Relaxed structures from a DFT study of CH3C(O)NCH2 adsorbed on Ni(111)

They can include metastable forms and reference structures, such as a clean host or a free molecule. Learned potentials proposed many of the starting structures, and made any amorphous part.

A slab (C3H5NNi64O, net moment 39.3 μB), relaxed in rev-vdW-DF2 with the first 32 atoms held:
74
Lattice="9.8909 0 0 -4.9455 8.5658 0 0 0 22.5" pbc="T T F"
Ni 0 0 6
Ni 2.473 0 6
Ni 4.946 0 6
Ni 7.418 0 6
Ni -1.236 2.141 6
Ni 1.236 2.141 6
Ni 3.709 2.141 6
Ni 6.182 2.141 6
Ni -2.473 4.283 6
Ni 0 4.283 6
Ni 2.473 4.283 6
Ni 4.946 4.283 6
Ni -3.709 6.424 6
Ni -1.236 6.424 6
Ni 1.236 6.424 6
Ni 3.709 6.424 6
Ni 0 1.428 8.019
Ni 2.473 1.428 8.019
Ni 4.946 1.428 8.019
Ni 7.418 1.428 8.019
Ni -1.236 3.569 8.019
Ni 1.236 3.569 8.019
Ni 3.709 3.569 8.019
Ni 6.182 3.569 8.019
Ni -2.473 5.71 8.019
Ni 0 5.71 8.019
Ni 2.473 5.71 8.019
Ni 4.946 5.71 8.019
Ni -3.709 7.852 8.019
Ni -1.236 7.852 8.019
Ni 1.236 7.852 8.019
Ni 3.709 7.852 8.019
Ni 1.23 0.709 10.05
Ni 3.71 0.709 10.023
Ni 6.189 0.708 10.022
Ni 8.668 0.71 10.05
Ni 0.005 2.857 10.026
Ni 2.483 2.853 10.02
Ni 4.95 2.859 10.03
Ni 7.418 2.852 10.02
Ni -1.236 4.998 10.027
Ni 1.246 4.998 10.026
Ni 3.725 4.994 10.036
Ni 6.176 4.993 10.036
Ni 0.004 7.136 10.028
Ni 4.95 7.148 10.047
Ni -2.486 7.124 10.051
Ni 2.495 7.124 10.052
Ni 2.501 0.011 12.014
Ni 7.397 0.012 12.013
Ni 3.714 2.132 12.018
Ni 6.186 2.131 12.018
Ni -1.243 2.177 12.013
Ni 1.254 2.175 12.013
Ni -2.45 4.279 12.007
Ni 0.006 4.297 12.028
Ni 2.462 4.281 12.006
Ni -1.228 6.426 12.027
Ni 1.238 6.427 12.026
Ni 0.004 8.563 12.027
Ni 0.003 0.088 12.139
Ni 4.953 4.216 12.124
Ni -3.704 6.433 12.078
Ni 3.717 6.434 12.078
N 4.955 6.254 13.627
C 4.959 4.848 13.967
O 4.946 8.476 14.109
H 4.045 4.516 14.485
H 5.872 4.521 14.487
C 4.948 7.281 14.519
C 4.945 6.988 15.986
H 4.077 6.362 16.246
H 5.848 6.418 16.256
H 4.914 7.924 16.552

A slab (C3H5NNi64O, net moment 39.4 μB), relaxed in rev-vdW-DF2 with the first 32 atoms held:
74
Lattice="9.8909 0 0 -4.9455 8.5658 0 0 0 22.5" pbc="T T F"
Ni 0 0 6
Ni 2.473 0 6
Ni 4.946 0 6
Ni 7.418 0 6
Ni -1.236 2.141 6
Ni 1.236 2.141 6
Ni 3.709 2.141 6
Ni 6.182 2.141 6
Ni -2.473 4.283 6
Ni 0 4.283 6
Ni 2.473 4.283 6
Ni 4.946 4.283 6
Ni -3.709 6.424 6
Ni -1.236 6.424 6
Ni 1.236 6.424 6
Ni 3.709 6.424 6
Ni 0 1.428 8.019
Ni 2.473 1.428 8.019
Ni 4.946 1.428 8.019
Ni 7.418 1.428 8.019
Ni -1.236 3.569 8.019
Ni 1.236 3.569 8.019
Ni 3.709 3.569 8.019
Ni 6.182 3.569 8.019
Ni -2.473 5.71 8.019
Ni 0 5.71 8.019
Ni 2.473 5.71 8.019
Ni 4.946 5.71 8.019
Ni -3.709 7.852 8.019
Ni -1.236 7.852 8.019
Ni 1.236 7.852 8.019
Ni 3.709 7.852 8.019
Ni 1.235 0.701 10.036
Ni 6.183 0.71 10.022
Ni 8.665 0.707 10.031
Ni 0.002 2.847 10.02
Ni 2.478 2.845 10.027
Ni 4.95 2.852 10.029
Ni 7.422 2.856 10.022
Ni -1.226 5.002 10.049
Ni 1.246 4.99 10.026
Ni 3.72 4.996 10.027
Ni -2.457 7.128 10.047
Ni -0.001 7.126 10.049
Ni 2.48 7.14 10.02
Ni 4.955 7.144 10.035
Ni 3.695 0.699 10.052
Ni 6.187 5.015 10.051
Ni 4.975 0.008 12.014
Ni 7.415 0.002 12.018
Ni 3.72 2.138 12.026
Ni 6.185 2.139 12.028
Ni 8.651 2.142 12.018
Ni 1.248 2.151 12.007
Ni 0.033 4.249 12.015
Ni 2.494 4.27 12.03
Ni 4.954 4.275 12.027
Ni 7.425 4.253 12.013
Ni 1.281 6.411 12.014
Ni 3.706 6.409 12.006
Ni 9.839 0.027 12.125
Ni -3.691 6.416 12.077
Ni -1.15 6.374 12.139
Ni -2.458 8.554 12.08
N -3.227 7.566 13.628
C -4.448 8.263 13.967
O -1.301 6.457 14.108
H 0.666 0.652 14.49
C -2.34 7.047 14.518
H 4.704 7.631 14.486
C -2.6 7.181 15.986
H -3.565 6.717 16.242
H -2.668 8.245 16.26
H -1.793 6.704 16.551

A slab (C3H5NNi64O, net moment 39.2 μB), relaxed in rev-vdW-DF2 with the first 32 atoms held:
74
Lattice="9.8909 0 0 -4.9455 8.5658 0 0 0 22.5" pbc="T T F"
Ni 0 0 6
Ni 2.473 0 6
Ni 4.946 0 6
Ni 7.418 0 6
Ni -1.236 2.141 6
Ni 1.236 2.141 6
Ni 3.709 2.141 6
Ni 6.182 2.141 6
Ni -2.473 4.283 6
Ni 0 4.283 6
Ni 2.473 4.283 6
Ni 4.946 4.283 6
Ni -3.709 6.424 6
Ni -1.236 6.424 6
Ni 1.236 6.424 6
Ni 3.709 6.424 6
Ni 0 1.428 8.019
Ni 2.473 1.428 8.019
Ni 4.946 1.428 8.019
Ni 7.418 1.428 8.019
Ni -1.236 3.569 8.019
Ni 1.236 3.569 8.019
Ni 3.709 3.569 8.019
Ni 6.182 3.569 8.019
Ni -2.473 5.71 8.019
Ni 0 5.71 8.019
Ni 2.473 5.71 8.019
Ni 4.946 5.71 8.019
Ni -3.709 7.852 8.019
Ni -1.236 7.852 8.019
Ni 1.236 7.852 8.019
Ni 3.709 7.852 8.019
Ni 1.239 0.706 10.024
Ni 3.727 0.706 10.049
Ni 6.189 0.712 10.032
Ni 2.473 2.844 10.013
Ni 0.003 2.857 10.031
Ni 4.949 2.858 10.021
Ni 7.433 2.86 10.018
Ni -1.215 5.007 10.05
Ni 1.236 4.983 10.021
Ni 3.713 4.997 10.02
Ni 6.195 5.001 10.027
Ni 0.01 7.141 10.037
Ni 4.957 7.139 10.027
Ni 8.637 0.699 10.062
Ni -2.442 7.126 10.064
Ni 2.469 7.129 10.051
Ni 2.449 0.029 12.025
Ni -1.231 2.144 12.02
Ni 1.238 2.134 12.019
Ni 3.703 2.176 12.016
Ni 6.198 2.21 11.994
Ni -2.471 4.299 12.007
Ni 2.516 4.255 11.997
Ni 4.96 4.301 12.027
Ni 1.285 6.347 12.031
Ni -3.697 6.437 12.031
Ni 3.749 6.416 12.013
Ni 4.941 8.564 12.033
Ni 7.411 0.013 12.117
Ni 4.924 0.105 12.059
Ni 0.012 4.222 12.13
Ni -1.228 6.496 12.13
N -0.01 6.238 13.65
O 0.985 8.324 13.719
C -0.067 4.841 13.979
C 0.993 7.055 14.082
H -1.033 4.569 14.422
H 0.784 4.449 14.552
H 2.391 5.692 15.027
C 1.926 6.673 15.195
H 2.714 7.431 15.269
H 1.371 6.636 16.146

A slab (C3H5NNi64O, net moment 39.1 μB), relaxed in rev-vdW-DF2 with the first 32 atoms held:
74
Lattice="9.8909 0 0 -4.9455 8.5658 0 0 0 22.5" pbc="T T F"
Ni 0 0 6
Ni 2.473 0 6
Ni 4.946 0 6
Ni 7.418 0 6
Ni -1.236 2.141 6
Ni 1.236 2.141 6
Ni 3.709 2.141 6
Ni 6.182 2.141 6
Ni -2.473 4.283 6
Ni 0 4.283 6
Ni 2.473 4.283 6
Ni 4.946 4.283 6
Ni -3.709 6.424 6
Ni -1.236 6.424 6
Ni 1.236 6.424 6
Ni 3.709 6.424 6
Ni 0 1.428 8.019
Ni 2.473 1.428 8.019
Ni 4.946 1.428 8.019
Ni 7.418 1.428 8.019
Ni -1.236 3.569 8.019
Ni 1.236 3.569 8.019
Ni 3.709 3.569 8.019
Ni 6.182 3.569 8.019
Ni -2.473 5.71 8.019
Ni 0 5.71 8.019
Ni 2.473 5.71 8.019
Ni 4.946 5.71 8.019
Ni -3.709 7.852 8.019
Ni -1.236 7.852 8.019
Ni 1.236 7.852 8.019
Ni 3.709 7.852 8.019
Ni 1.239 0.711 10.024
Ni 3.713 0.711 10.027
Ni 6.188 0.71 10.024
Ni 8.659 0.723 10.047
Ni 2.473 2.854 10.026
Ni 4.955 2.854 10.026
Ni -1.232 5.005 10.028
Ni 1.222 4.981 10.048
Ni 3.714 4.991 10.027
Ni 6.203 4.983 10.047
Ni -2.464 7.134 10.035
Ni -0.002 7.132 10.034
Ni 2.475 7.131 10.019
Ni 4.951 7.131 10.019
Ni -0.009 2.851 10.058
Ni 7.437 2.852 10.058
Ni 2.474 0.019 12.024
Ni 4.954 0.018 12.024
Ni 1.265 2.135 12.013
Ni 3.715 2.149 12.028
Ni 6.164 2.136 12.012
Ni 2.48 4.281 12.025
Ni 4.946 4.282 12.024
Ni 1.258 6.435 12.009
Ni 3.713 6.415 12.023
Ni 6.168 6.437 12.008
Ni -4.929 8.537 12.012
Ni 2.465 8.538 12.011
Ni 8.661 2.057 12.139
Ni -2.466 4.302 12.072
Ni 0.002 4.299 12.077
Ni -1.233 6.506 12.126
N -1.235 4.45 13.624
C -1.24 5.855 13.963
O -1.236 2.228 14.106
C -1.244 3.422 14.516
H -2.155 6.183 14.481
H -0.327 6.188 14.482
C -1.267 3.716 15.983
H -2.161 4.307 16.235
H -0.39 4.32 16.262
H -1.269 2.779 16.548

A slab (C3H5NNi64O, net moment 39.3 μB), relaxed in rev-vdW-DF2 with the first 32 atoms held:
74
Lattice="9.8909 0 0 -4.9455 8.5658 0 0 0 22.5" pbc="T T F"
Ni 0 0 6
Ni 2.473 0 6
Ni 4.946 0 6
Ni 7.418 0 6
Ni -1.236 2.141 6
Ni 1.236 2.141 6
Ni 3.709 2.141 6
Ni 6.182 2.141 6
Ni -2.473 4.283 6
Ni 0 4.283 6
Ni 2.473 4.283 6
Ni 4.946 4.283 6
Ni -3.709 6.424 6
Ni -1.236 6.424 6
Ni 1.236 6.424 6
Ni 3.709 6.424 6
Ni 0 1.428 8.019
Ni 2.473 1.428 8.019
Ni 4.946 1.428 8.019
Ni 7.418 1.428 8.019
Ni -1.236 3.569 8.019
Ni 1.236 3.569 8.019
Ni 3.709 3.569 8.019
Ni 6.182 3.569 8.019
Ni -2.473 5.71 8.019
Ni 0 5.71 8.019
Ni 2.473 5.71 8.019
Ni 4.946 5.71 8.019
Ni -3.709 7.852 8.019
Ni -1.236 7.852 8.019
Ni 1.236 7.852 8.019
Ni 3.709 7.852 8.019
Ni 1.252 0.711 10.036
Ni 3.703 0.711 10.036
Ni 6.182 0.715 10.027
Ni 8.664 0.715 10.026
Ni 2.477 2.865 10.047
Ni 7.423 2.853 10.028
Ni -1.229 4.991 10.022
Ni 1.25 4.993 10.05
Ni 3.703 4.992 10.049
Ni 6.183 4.992 10.023
Ni -2.468 7.142 10.03
Ni 0 7.135 10.02
Ni 2.478 7.14 10.026
Ni 4.956 7.136 10.02
Ni 0.023 2.842 10.052
Ni 4.932 2.841 10.051
Ni 7.424 0.014 12.028
Ni -1.235 2.144 12.026
Ni 6.19 2.143 12.027
Ni -2.469 4.28 12.027
Ni -0.021 4.295 12.013
Ni 4.974 4.293 12.015
Ni -3.704 6.415 12.018
Ni -1.232 6.414 12.018
Ni 1.229 6.46 12.013
Ni 3.727 6.458 12.013
Ni 0.022 8.562 12.007
Ni 4.934 8.564 12.006
Ni 1.244 2.151 12.078
Ni 3.715 2.15 12.079
Ni 2.476 4.371 12.139
Ni -2.466 8.499 12.124
N 2.483 1.971 13.627
C 2.484 0.566 13.967
O 2.471 4.194 14.108
H 1.57 0.235 14.485
H 3.398 0.238 14.488
C 2.471 2.999 14.519
C 2.459 2.706 15.986
H 1.577 2.1 16.243
H 3.348 2.116 16.259
H 2.446 3.643 16.551
